Relaxed structures from a DFT study of an ordered alloy with B on 1 of 6 Al sites in AlN (P63mc); wurtzite structure, neutral Al5BN6 cell of symmetry P31m, in shear on (10-10) along [-12-10]

They can include metastable forms, forms that only their symmetry keeps from distorting, and reference structures, such as a clean host or a free molecule. Many lattices were held, and may come from another functional.

The crystal with its guest (Al5BN6), relaxed in r2SCAN with the lattice free:
{"group": "P31m", "cell": {"a": 5.237, "c": 4.827}, "sites": [["Al", "2b", "1/3", "2/3", 0.9979], ["Al", "3c", 0, 0.3223, 0.4955], ["B", "1a", 0, 0, 0.0037], ["N", "1a", 0, 0, 0.3347], ["N", "2b", "1/3", "2/3", 0.3874], ["N", "3c", 0, 0.296, 0.8888]]}

The crystal with its guest (5 Al, 1 B and 6 N atoms), relaxed in r2SCAN with its shear strain held at 1.4% and its other strains free:
12
Lattice="0.0051 -4.8268 0 -0.0733 -0.0002 -5.2381 4.4981 -0.0001 -2.619" pbc="T T T"
N 2.936 -2.957 -6.985
Al 2.929 -0.01 -6.984
Al 1.427 -2.435 -6.053
N 1.425 -0.537 -5.915
B 1.452 -4.809 -4.365
N 1.459 -3.211 -4.365
N 0.115 -0.536 -3.589
N 2.8 -0.538 -3.589
Al 0 -2.434 -3.52
Al 2.924 -2.436 -3.521
N -0.014 -2.957 -1.746
Al -0.021 -0.01 -1.746

The crystal with its guest (5 Al, 1 B and 6 N atoms), relaxed in r2SCAN with its shear strain held at 3.5% and its other strains free:
12
Lattice="0.0107 -4.8256 0 -0.1833 -0.0011 -5.2434 4.4391 -0.0005 -2.6217" pbc="T T T"
N 2.802 -2.957 -6.995
Al 2.783 -0.012 -6.991
Al 1.299 -2.436 -6.059
N 1.292 -0.538 -5.92
B 1.357 -4.808 -4.37
N 1.379 -3.211 -4.371
N 0.032 -0.534 -3.591
N 2.715 -0.54 -3.591
Al -0.074 -2.433 -3.523
Al 2.846 -2.437 -3.524
N -0.035 -2.956 -1.749
Al -0.055 -0.011 -1.749

The crystal with its guest (5 Al, 1 B and 6 N atoms), relaxed in r2SCAN with its shear strain held at 7% and its other strains free:
12
Lattice="0.0217 -4.8206 0 -0.3666 -0.0041 -5.2614 4.334 -0.002 -2.6307" pbc="T T T"
N 2.575 -2.957 -7.026
Al 2.537 -0.017 -7.017
Al 1.082 -2.438 -6.079
N 1.069 -0.541 -5.936
B 1.2 -4.804 -4.385
N 1.243 -3.21 -4.393
N -0.108 -0.532 -3.597
N 2.57 -0.544 -3.597
Al -0.198 -2.432 -3.532
Al 2.714 -2.44 -3.534
N -0.07 -2.953 -1.761
Al -0.109 -0.013 -1.758

The crystal with its guest (5 Al, 1 B and 6 N atoms), relaxed in r2SCAN with its shear strain held at 10.5% and its other strains free:
12
Lattice="0.0342 -4.8116 0 -0.5499 -0.0078 -5.2887 4.2221 -0.0039 -2.6443" pbc="T T T"
N 2.344 -2.954 -7.074
Al 2.287 -0.023 -7.055
Al 0.864 -2.441 -6.108
N 0.843 -0.545 -5.959
B 1.042 -4.795 -4.408
N 1.107 -3.207 -4.425
N -0.248 -0.53 -3.606
N 2.422 -0.548 -3.604
Al -0.321 -2.429 -3.547
Al 2.577 -2.441 -3.549
N -0.103 -2.946 -1.78
Al -0.164 -0.015 -1.772

The crystal with its guest (5 Al, 1 B and 6 N atoms), relaxed in r2SCAN with its shear strain held at 14% and its other strains free:
12
Lattice="0.0475 -4.7983 0 -0.7332 -0.0132 -5.3229 4.104 -0.0066 -2.6614" pbc="T T T"
N 2.11 -2.951 -7.134
Al 2.034 -0.033 -7.104
Al 0.644 -2.444 -6.145
N 0.615 -0.55 -5.987
N 0.969 -3.201 -4.467
B 0.881 -4.782 -4.437
Al -0.444 -2.425 -3.565
Al 2.438 -2.444 -3.566
N 2.271 -0.553 -3.611
N -0.389 -0.526 -3.617
N -0.135 -2.937 -1.806
Al -0.219 -0.02 -1.788

The crystal with its guest (5 Al, 1 B and 6 N atoms), relaxed in r2SCAN with its shear strain held at 17.5% and its other strains free:
12
Lattice="0.0589 -4.7798 0 -0.9165 -0.0188 -5.3606 3.9823 -0.0094 -2.6803" pbc="T T T"
N 1.873 -2.944 -7.201
Al 1.78 -0.045 -7.158
Al 0.419 -2.446 -6.186
N 0.385 -0.554 -6.018
B 0.716 -4.761 -4.473
N 0.83 -3.191 -4.514
Al -0.569 -2.421 -3.584
Al 2.295 -2.444 -3.582
N 2.121 -0.556 -3.616
N -0.531 -0.523 -3.629
N -0.169 -2.924 -1.835
Al -0.273 -0.026 -1.809

The crystal with its guest (5 Al, 1 B and 6 N atoms), relaxed in r2SCAN with its shear strain held at 21% and its other strains free:
12
Lattice="0.0704 -4.7556 0 -1.0998 -0.0219 -5.3976 3.8595 -0.011 -2.6988" pbc="T T T"
N 1.634 -2.928 -7.267
Al 1.528 -0.055 -7.214
Al 0.192 -2.443 -6.223
N 0.155 -0.552 -6.046
N 0.69 -3.175 -4.562
B 0.545 -4.732 -4.514
Al -0.696 -2.414 -3.602
Al 2.15 -2.442 -3.595
N 1.975 -0.556 -3.614
N -0.673 -0.517 -3.641
N -0.203 -2.903 -1.866
Al -0.325 -0.033 -1.833

The crystal with its guest (5 Al, 1 B and 6 N atoms), relaxed in r2SCAN with its shear strain held at 24.5% and its other strains free:
12
Lattice="0.1943 -4.7472 0 -1.2831 0.0625 -5.4591 3.8559 0.0312 -2.7296" pbc="T T T"
N 1.546 -2.826 -7.309
Al 1.362 0.046 -7.269
Al 0.069 -2.325 -6.309
N -0.024 -0.431 -6.121
B 0.253 -4.553 -4.755
N 0.616 -3.09 -4.646
N -0.779 -0.447 -3.698
Al 2.185 -2.428 -3.592
Al -0.753 -2.347 -3.63
N 2.147 -0.581 -3.491
N -0.164 -2.87 -1.906
Al -0.378 -0.015 -1.865

The crystal with its guest (5 Al, 1 B and 6 N atoms), relaxed in r2SCAN with its shear strain held at 22.75% and its other strains free:
12
Lattice="0.1934 -4.7608 0 -1.1914 0.0608 -5.4403 3.918 0.0304 -2.7201" pbc="T T T"
N 1.668 -2.837 -7.276
Al 1.489 0.049 -7.243
Al 0.186 -2.33 -6.29
N 0.094 -0.436 -6.105
B 0.341 -4.571 -4.735
N 0.689 -3.102 -4.622
N -0.71 -0.452 -3.691
Al -0.688 -2.353 -3.62
Al 2.262 -2.432 -3.587
N 2.221 -0.586 -3.491
N -0.142 -2.884 -1.89
Al -0.352 -0.013 -1.851

The crystal with its guest (5 Al, 1 B and 6 N atoms), relaxed in r2SCAN with its shear strain held at 21% and its other strains free:
12
Lattice="0.1871 -4.7711 0 -1.0998 0.0652 -5.417 3.9803 0.0326 -2.7085" pbc="T T T"
N 1.787 -2.841 -7.238
Al 1.617 0.055 -7.209
Al 0.299 -2.329 -6.266
N 0.208 -0.434 -6.084
B 0.429 -4.582 -4.708
N 0.761 -3.107 -4.593
N -0.642 -0.452 -3.681
Al -0.628 -2.353 -3.61
Al 2.334 -2.428 -3.579
N 2.292 -0.582 -3.492
N -0.125 -2.891 -1.873
Al -0.323 -0.009 -1.837

The crystal with its guest (5 Al, 1 B and 6 N atoms), relaxed in r2SCAN with its shear strain held at 20.56% and its other strains free:
12
Lattice="0.0734 -4.7598 0 -1.0767 -0.0189 -5.3936 3.8761 -0.0095 -2.6968" pbc="T T T"
N 1.667 -2.928 -7.258
Al 1.56 -0.05 -7.208
Al 0.224 -2.44 -6.218
N 0.185 -0.548 -6.042
N 0.71 -3.176 -4.556
B 0.565 -4.734 -4.515
Al -0.677 -2.413 -3.6
Al 2.172 -2.442 -3.593
N 1.999 -0.557 -3.611
N -0.655 -0.516 -3.641
N -0.195 -2.906 -1.863
Al -0.319 -0.031 -1.83

The crystal with its guest (5 Al, 1 B and 6 N atoms), relaxed in r2SCAN with its shear strain held at 20.12% and its other strains free:
12
Lattice="0.0804 -4.7631 0 -1.0537 -0.0081 -5.3884 3.9002 -0.004 -2.6942" pbc="T T T"
N 1.709 -2.917 -7.245
Al 1.598 -0.036 -7.2
Al 0.262 -2.427 -6.214
N 0.22 -0.535 -6.036
N 0.734 -3.169 -4.551
B 0.576 -4.723 -4.527
Al -0.655 -2.407 -3.596
Al 2.203 -2.438 -3.589
N 2.039 -0.555 -3.6
N -0.636 -0.509 -3.641
N -0.185 -2.905 -1.858
Al -0.313 -0.027 -1.826

The crystal with its guest (5 Al, 1 B and 6 N atoms), relaxed in r2SCAN with its shear strain held at 19.25% and its other strains free:
12
Lattice="0.0741 -4.7695 0 -1.0081 -0.0152 -5.3789 3.9263 -0.0076 -2.6895" pbc="T T T"
N 1.763 -2.932 -7.23
Al 1.657 -0.044 -7.186
Al 0.314 -2.438 -6.204
N 0.274 -0.546 -6.03
B 0.627 -4.741 -4.506
N 0.766 -3.18 -4.538
Al -0.626 -2.414 -3.592
Al 2.233 -2.443 -3.587
N 2.062 -0.557 -3.608
N -0.601 -0.516 -3.636
N -0.179 -2.913 -1.85
Al -0.3 -0.027 -1.821

The crystal with its guest (Al5BN6), relaxed in PBEsol with the lattice free:
{"group": "P31m", "cell": {"a": 5.249, "c": 4.833}, "sites": [["Al", "2b", "1/3", "2/3", 0.9973], ["Al", "3c", 0, 0.3216, 0.4956], ["B", "1a", 0, 0, 0.0032], ["N", "1a", 0, 0, 0.3325], ["N", "2b", "1/3", "2/3", 0.388], ["N", "3c", 0, 0.2938, 0.8896]]}

The crystal with its guest (5 Al, 1 B and 6 N atoms), relaxed in PBEsol with its shear strain held at 1.4% and its other strains free:
12
Lattice="0.0034 -4.8326 0 -0.0735 -0.0001 -5.2494 4.5077 -0.0001 -2.6247" pbc="T T T"
N 2.942 -2.958 -7
Al 2.934 -0.013 -6.999
Al 1.429 -2.438 -6.063
N 1.427 -0.534 -5.916
B 1.453 -4.817 -4.374
N 1.462 -3.226 -4.375
N 0.124 -0.532 -3.603
N 2.794 -0.535 -3.604
Al 0.003 -2.437 -3.53
Al 2.926 -2.438 -3.53
N -0.014 -2.958 -1.75
Al -0.022 -0.013 -1.75

The crystal with its guest (5 Al, 1 B and 6 N atoms), relaxed in PBEsol with its shear strain held at 3.5% and its other strains free:
12
Lattice="0.0093 -4.8314 0 -0.1837 -0.0014 -5.2545 4.4484 -0.0007 -2.6272" pbc="T T T"
N 2.808 -2.958 -7.01
Al 2.789 -0.015 -7.007
Al 1.3 -2.439 -6.068
N 1.295 -0.535 -5.92
B 1.362 -4.817 -4.378
N 1.381 -3.226 -4.381
N 0.04 -0.531 -3.604
N 2.708 -0.537 -3.606
Al -0.072 -2.436 -3.532
Al 2.847 -2.44 -3.534
N -0.036 -2.957 -1.752
Al -0.054 -0.014 -1.752

The crystal with its guest (5 Al, 1 B and 6 N atoms), relaxed in PBEsol with its shear strain held at 7% and its other strains free:
12
Lattice="0.0188 -4.8257 0 -0.3674 -0.0046 -5.2735 4.3419 -0.0023 -2.6367" pbc="T T T"
N 2.578 -2.958 -7.045
Al 2.542 -0.02 -7.033
Al 1.082 -2.442 -6.089
N 1.071 -0.539 -5.936
B 1.206 -4.813 -4.394
N 1.244 -3.224 -4.403
N -0.101 -0.529 -3.609
N 2.56 -0.54 -3.613
Al -0.198 -2.434 -3.542
Al 2.712 -2.442 -3.545
N -0.071 -2.953 -1.765
Al -0.108 -0.016 -1.761

The crystal with its guest (5 Al, 1 B and 6 N atoms), relaxed in PBEsol with its shear strain held at 10.5% and its other strains free:
12
Lattice="0.0286 -4.8161 0 -0.5511 -0.0102 -5.3018 4.2275 -0.0051 -2.6509" pbc="T T T"
N 2.345 -2.957 -7.095
Al 2.29 -0.03 -7.074
Al 0.861 -2.446 -6.119
N 0.844 -0.544 -5.96
B 1.047 -4.805 -4.416
N 1.106 -3.221 -4.437
Al -0.324 -2.433 -3.557
Al 2.572 -2.445 -3.56
N -0.244 -0.528 -3.618
N 2.407 -0.544 -3.622
N -0.105 -2.947 -1.785
Al -0.163 -0.02 -1.775

The crystal with its guest (5 Al, 1 B and 6 N atoms), relaxed in PBEsol with its shear strain held at 14% and its other strains free:
12
Lattice="0.0387 -4.8019 0 -0.7348 -0.016 -5.337 4.1064 -0.008 -2.6685" pbc="T T T"
N 2.106 -2.952 -7.158
Al 2.035 -0.04 -7.125
Al 0.637 -2.45 -6.157
N 0.614 -0.55 -5.988
N 0.967 -3.216 -4.48
B 0.886 -4.793 -4.444
Al -0.449 -2.429 -3.576
Al 2.428 -2.446 -3.578
N -0.387 -0.526 -3.628
N 2.25 -0.547 -3.631
N -0.139 -2.937 -1.811
Al -0.216 -0.025 -1.793

The crystal with its guest (5 Al, 1 B and 6 N atoms), relaxed in PBEsol with its shear strain held at 17.5% and its other strains free:
12
Lattice="0.0488 -4.7819 0 -0.9185 -0.0226 -5.375 3.9811 -0.0113 -2.6875" pbc="T T T"
N 1.865 -2.945 -7.227
Al 1.779 -0.053 -7.181
Al 0.409 -2.453 -6.196
N 0.381 -0.554 -6.019
B 0.725 -4.775 -4.476
N 0.826 -3.205 -4.528
Al -0.576 -2.425 -3.595
Al 2.279 -2.447 -3.594
N -0.531 -0.522 -3.639
N 2.092 -0.55 -3.64
N -0.173 -2.921 -1.841
Al -0.269 -0.031 -1.814

The crystal with its guest (5 Al, 1 B and 6 N atoms), relaxed in PBEsol with its shear strain held at 24.5% and its other strains free:
12
Lattice="0.0635 -4.7199 0 -1.2859 -0.034 -5.4503 3.7206 -0.017 -2.7252" pbc="T T T"
N 1.372 -2.908 -7.368
Al 1.267 -0.085 -7.303
Al -0.06 -2.453 -6.264
Al 2.881 -2.429 -6.349
N -0.088 -0.554 -6.078
N 0.54 -3.163 -4.625
B 0.394 -4.713 -4.543
N -0.819 -0.51 -3.659
N 1.772 -0.543 -3.651
Al 1.969 -2.441 -3.616
N -0.245 -2.872 -1.906
Al -0.367 -0.051 -1.867

The crystal with its guest (5 Al, 1 B and 6 N atoms), relaxed in PBEsol with its shear strain held at 21% and its other strains free:
12
Lattice="0.057 -4.7552 0 -1.1022 -0.0297 -5.4142 3.851 -0.0148 -2.7071" pbc="T T T"
N 1.62 -2.931 -7.299
Al 1.521 -0.069 -7.242
Al 0.177 -2.456 -6.233
N 0.146 -0.557 -6.05
N 0.683 -3.19 -4.578
B 0.56 -4.75 -4.509
N -0.675 -0.518 -3.651
Al -0.705 -2.421 -3.612
Al 2.126 -2.446 -3.608
N 1.931 -0.549 -3.648
N -0.208 -2.901 -1.874
Al -0.32 -0.04 -1.84

The crystal with its guest (Al5BN6), relaxed in RPBE with the lattice free:
{"group": "P31m", "cell": {"a": 5.301, "c": 4.89}, "sites": [["Al", "2b", "1/3", "2/3", 0.998], ["Al", "3c", 0, 0.3219, 0.4956], ["B", "1a", 0, 0, 0.0033], ["N", "1a", 0, 0, 0.3331], ["N", "2b", "1/3", "2/3", 0.3877], ["N", "3c", 0, 0.2945, 0.8891]]}

The crystal with its guest (5 Al, 1 B and 6 N atoms), relaxed in RPBE with its shear strain held at 1.4% and its other strains free:
12
Lattice="0.0041 -4.8896 0 -0.0742 -0.0001 -5.3027 4.5535 -0.0001 -2.6513" pbc="T T T"
N 2.972 -2.994 -7.071
Al 2.964 -0.01 -7.07
Al 1.445 -2.466 -6.126
N 1.442 -0.542 -5.98
B 1.468 -4.874 -4.419
N 1.477 -3.261 -4.419
Al 0.002 -2.465 -3.565
Al 2.958 -2.467 -3.565
N 0.122 -0.541 -3.637
N 2.826 -0.543 -3.638
N -0.014 -2.994 -1.768
Al -0.022 -0.01 -1.768

The crystal with its guest (5 Al, 1 B and 6 N atoms), relaxed in RPBE with its shear strain held at 3.5% and its other strains free:
12
Lattice="0.0106 -4.8882 0 -0.1856 -0.0008 -5.3081 4.4939 -0.0004 -2.654" pbc="T T T"
N 2.837 -2.994 -7.081
Al 2.817 -0.011 -7.077
Al 1.315 -2.467 -6.132
N 1.309 -0.543 -5.985
B 1.374 -4.873 -4.423
N 1.396 -3.26 -4.426
Al -0.073 -2.464 -3.568
Al 2.88 -2.468 -3.569
N 0.039 -0.539 -3.639
N 2.74 -0.545 -3.64
N -0.035 -2.993 -1.771
Al -0.056 -0.01 -1.771

The crystal with its guest (5 Al, 1 B and 6 N atoms), relaxed in RPBE with its shear strain held at 7% and its other strains free:
12
Lattice="0.0224 -4.8834 0 -0.3711 -0.0037 -5.3262 4.3876 -0.0018 -2.6631" pbc="T T T"
N 2.607 -2.994 -7.114
Al 2.567 -0.015 -7.102
Al 1.097 -2.469 -6.152
N 1.084 -0.546 -6
B 1.217 -4.869 -4.438
N 1.259 -3.26 -4.447
Al -0.198 -2.463 -3.577
Al 2.746 -2.47 -3.579
N -0.103 -0.537 -3.644
N 2.593 -0.549 -3.646
N -0.07 -2.99 -1.782
Al -0.112 -0.012 -1.78

The crystal with its guest (5 Al, 1 B and 6 N atoms), relaxed in RPBE with its shear strain held at 10.5% and its other strains free:
12
Lattice="0.0341 -4.8751 0 -0.5567 -0.0089 -5.3531 4.2744 -0.0044 -2.6766" pbc="T T T"
N 2.373 -2.993 -7.161
Al 2.314 -0.023 -7.14
Al 0.876 -2.474 -6.181
N 0.856 -0.553 -6.023
B 1.057 -4.862 -4.461
N 1.121 -3.259 -4.479
N 2.442 -0.555 -3.654
N -0.245 -0.536 -3.653
Al -0.322 -2.461 -3.592
Al 2.608 -2.473 -3.593
N -0.104 -2.984 -1.801
Al -0.169 -0.014 -1.793

The crystal with its guest (5 Al, 1 B and 6 N atoms), relaxed in RPBE with its shear strain held at 14% and its other strains free:
12
Lattice="0.0453 -4.8629 0 -0.7422 -0.0157 -5.3872 4.1547 -0.0078 -2.6936" pbc="T T T"
N 2.135 -2.993 -7.221
Al 2.057 -0.035 -7.189
Al 0.652 -2.479 -6.217
N 0.625 -0.56 -6.051
B 0.892 -4.851 -4.49
N 0.98 -3.255 -4.52
N 2.288 -0.561 -3.663
N -0.389 -0.534 -3.664
Al -0.448 -2.458 -3.61
Al 2.466 -2.477 -3.61
N -0.138 -2.976 -1.827
Al -0.225 -0.019 -1.81

The crystal with its guest (5 Al, 1 B and 6 N atoms), relaxed in RPBE with its shear strain held at 17.5% and its other strains free:
12
Lattice="0.0598 -4.8462 0 -0.9278 -0.02 -5.4249 4.0306 -0.01 -2.7124" pbc="T T T"
N 1.895 -2.985 -7.288
Al 1.799 -0.044 -7.243
Al 0.426 -2.48 -6.257
N 0.394 -0.563 -6.08
N 0.841 -3.246 -4.567
B 0.73 -4.833 -4.524
N 2.134 -0.563 -3.669
N -0.533 -0.53 -3.676
Al -0.572 -2.453 -3.63
Al 2.321 -2.476 -3.627
N -0.171 -2.964 -1.857
Al -0.28 -0.024 -1.831

The crystal with its guest (5 Al, 1 B and 6 N atoms), relaxed in RPBE with its shear strain held at 24.5% and its other strains free:
12
Lattice="0.208 -4.8193 0 -1.2989 0.0689 -5.5293 3.9163 0.0345 -2.7647" pbc="T T T"
N 1.578 -2.863 -7.4
Al 1.385 0.057 -7.36
Al 0.079 -2.352 -6.391
N -0.013 -0.434 -6.194
B 0.258 -4.614 -4.822
N 0.629 -3.14 -4.708
Al -0.754 -2.376 -3.681
N -0.779 -0.452 -3.75
Al 2.234 -2.457 -3.635
N 2.195 -0.591 -3.531
N -0.162 -2.914 -1.932
Al -0.389 -0.009 -1.89

The crystal with its guest (5 Al, 1 B and 6 N atoms), relaxed in RPBE with its shear strain held at 22.75% and its other strains free:
12
Lattice="0.2027 -4.8318 0 -1.2061 0.0696 -5.5072 3.9776 0.0348 -2.7536" pbc="T T T"
N 1.698 -2.872 -7.364
Al 1.513 0.06 -7.33
Al 0.194 -2.356 -6.368
N 0.105 -0.438 -6.173
B 0.35 -4.631 -4.796
N 0.7 -3.149 -4.679
Al -0.692 -2.38 -3.67
N -0.711 -0.454 -3.74
Al 2.306 -2.458 -3.628
N 2.263 -0.591 -3.533
N -0.143 -2.925 -1.913
Al -0.361 -0.005 -1.877

The crystal with its guest (5 Al, 1 B and 6 N atoms), relaxed in RPBE with its shear strain held at 21.88% and its other strains free:
12
Lattice="0.0781 -4.8172 0 -1.16 -0.0224 -5.4714 3.874 -0.0112 -2.7357" pbc="T T T"
N 1.595 -2.965 -7.371
Al 1.479 -0.055 -7.315
Al 0.14 -2.475 -6.303
N 0.104 -0.559 -6.115
B 0.518 -4.797 -4.576
N 0.665 -3.225 -4.628
N 1.947 -0.564 -3.667
N -0.713 -0.521 -3.69
Al 2.138 -2.474 -3.642
Al -0.729 -2.443 -3.65
N -0.211 -2.939 -1.895
Al -0.347 -0.031 -1.862

The crystal with its guest (5 Al, 1 B and 6 N atoms), relaxed in RPBE with its shear strain held at 21.44% and its other strains free:
12
Lattice="0.0759 -4.8207 0 -1.1366 -0.0232 -5.4654 3.8911 -0.0116 -2.7327" pbc="T T T"
N 1.626 -2.969 -7.361
Al 1.512 -0.055 -7.305
Al 0.17 -2.477 -6.298
N 0.133 -0.561 -6.111
B 0.54 -4.802 -4.569
N 0.683 -3.229 -4.621
N 1.966 -0.564 -3.668
N -0.696 -0.523 -3.688
Al 2.158 -2.475 -3.64
Al -0.713 -2.445 -3.648
N -0.207 -2.943 -1.89
Al -0.342 -0.031 -1.858

The crystal with its guest (5 Al, 1 B and 6 N atoms), relaxed in RPBE with its shear strain held at 21% and its other strains free:
12
Lattice="0.0835 -4.8243 0 -1.1133 -0.0131 -5.463 3.9139 -0.0066 -2.7315" pbc="T T T"
N 1.666 -2.96 -7.352
Al 1.549 -0.042 -7.301
Al 0.207 -2.465 -6.296
N 0.169 -0.548 -6.107
B 0.548 -4.791 -4.586
N 0.707 -3.223 -4.618
N 2.009 -0.563 -3.654
N -0.675 -0.518 -3.69
Al 2.189 -2.471 -3.637
Al -0.692 -2.44 -3.647
N -0.196 -2.942 -1.887
Al -0.335 -0.027 -1.856
